Relaxed crystal structures

TiVSiC (P-3m1), relaxed in r2SCAN:
{"group": "P-3m1", "cell": {"a": 2.995, "c": 12.367}, "sites": [["Ti", "2d", "1/3", "2/3", 0.0961], ["V", "2d", "1/3", "2/3", 0.4126], ["Si", "2d", "1/3", "2/3", 0.7399], ["C", "1a", 0, 0, 0], ["C", "1b", 0, 0, 0.5]]}

TiVSiC (P-6m2), relaxed in r2SCAN:
{"group": "P-6m2", "cell": {"a": 2.988, "c": 12.4}, "sites": [["V", "2g", 0, 0, 0.3489], ["Ti", "2h", "1/3", "2/3", 0.1639], ["Si", "1a", 0, 0, 0], ["Si", "1d", "1/3", "2/3", 0.5], ["C", "2i", "2/3", "1/3", 0.2605]]}
